Relaxed structures: CdI2 on WSSe

In the stack, the two sheets are strained by up to about 3% to share a cell.

The stack (Cd4I8S7Se7W7), relaxed in r2SCAN+rVV10:
33
Lattice="8.5353 0 0 -4.2677 7.3918 0 0 0 24.3937" pbc="T T F"
S 3.659 0.707 6.995
S 0.611 1.758 6.996
S 6.094 2.815 6.995
S 3.05 3.87 6.996
S 0 4.927 6.993
S -3.051 5.984 6.994
S 2.44 7.041 6.996
W 0 0 8.532
W 5.488 1.056 8.531
W 2.439 2.111 8.533
W -0.611 3.166 8.526
W 4.876 4.225 8.531
W 1.83 5.279 8.528
W -1.22 6.337 8.524
Se 3.662 0.701 10.236
Se 0.608 1.761 10.239
Se 6.096 2.82 10.237
Se 3.046 3.871 10.241
Se -0.003 4.926 10.222
Se -3.044 5.987 10.234
Se 2.438 7.037 10.238
I 2.442 1.404 13.942
I 6.713 1.402 13.941
I 4.575 5.094 13.943
I 0.314 5.101 13.955
Cd 0.31 0.171 15.67
Cd 4.578 0.171 15.67
Cd -1.824 3.865 15.67
Cd 2.445 3.866 15.67
I 0.31 2.634 17.388
I 4.578 2.633 17.388
I -1.824 6.33 17.387
I 2.445 6.33 17.388
